Relaxed structures: P63mc MgTe(10-10) on Fm-3m BaF2(111)

1 cell of MgTe(10-10) on 2 of BaF2(111), with [1-210] along [10-1]; the film is strained by +1.4% and −4.4% in the plane and +1.6% along its normal. The learned potential PET-MAD placed the film on the substrate, for up to three pairs of terminations. DFT then relaxed up to 6 Å on each side of the interface, with the rest of the substrate held and the rest of the film rigid, and the same atoms of each slab alone.

The interface (12 Ba, 24 F, 10 Mg and 10 Te atoms), relaxed in r2SCAN+rVV10:
56
Lattice="4.3524 0 0 0 7.5386 0 0 0 53.76" pbc="T T F"
F 2.177 3.768 7.234
F 0.001 7.537 7.234
Ba 2.173 1.251 8.059
Ba 4.349 5.02 8.059
F 4.352 2.509 8.966
F 2.175 6.278 8.966
F 2.177 1.258 10.703
F 0.001 5.028 10.703
Ba 4.348 2.512 11.613
Ba 2.172 6.282 11.613
F 0 0 12.514
F 2.176 3.769 12.514
F 0 2.513 14.291
F 2.176 6.282 14.291
Ba 0 0 15.179
Ba 2.176 3.769 15.179
F 2.176 1.256 16.067
F 0 5.026 16.067
F 0 0 17.844
F 2.176 3.769 17.844
Ba 2.176 1.256 18.733
Ba 0 5.026 18.733
F 0 2.513 19.621
F 2.176 6.282 19.621
F 2.176 1.256 21.398
F 0 5.026 21.398
Ba 0 2.501 22.293
Ba 2.176 6.293 22.293
F 2.177 3.771 23.182
F 0.001 7.531 23.202
F 2.178 6.485 24.935
F 0.001 2.365 24.958
Ba 2.178 3.798 25.781
Ba 0.001 7.486 25.884
F 0.002 4.985 26.033
F 2.179 1.462 27.132
Te 2.18 5.93 28.782
Mg 2.18 1.129 29.008
Te 0.004 2.285 30.239
Mg 0.004 5.111 30.236
Mg 0.004 1.304 32.868
Te 0.006 6.054 32.851
Mg 2.182 5.071 34.24
Te 2.18 2.28 34.279
Mg 2.18 1.304 36.891
Te 2.182 6.051 36.853
Mg 0.006 5.071 38.248
Te 0.004 2.28 38.287
Mg 0.003 1.304 40.899
Te 0.006 6.051 40.861
Mg 2.181 5.024 42.201
Te 2.181 2.241 42.339
Te 2.184 5.979 44.832
Mg 2.183 1.306 45.031
Mg 0.007 4.508 45.601
Te 0.006 2.025 46.543

The strained slab of P63mc MgTe(10-10) alone (10 Mg and 10 Te atoms), relaxed in r2SCAN+rVV10:
20
Lattice="4.3524 0 0 0 7.5386 0 0 0 32" pbc="T T F"
Te 2.182 5.778 7.028
Mg 2.183 0.723 7.967
Mg 0.006 5.058 8.537
Te 0.008 2.194 8.736
Te 0.007 5.997 11.23
Mg 0.004 1.242 11.369
Te 2.182 2.27 12.708
Mg 2.184 5.062 12.669
Mg 2.181 1.295 15.32
Te 2.183 6.042 15.282
Te 0.005 2.27 16.716
Mg 0.008 5.062 16.677
Mg 0.005 1.295 19.328
Te 0.007 6.042 19.29
Mg 2.182 5.015 20.629
Te 2.182 2.232 20.768
Te 2.185 5.97 23.261
Mg 2.184 1.297 23.46
Mg 0.008 4.499 24.03
Te 0.008 2.016 24.972
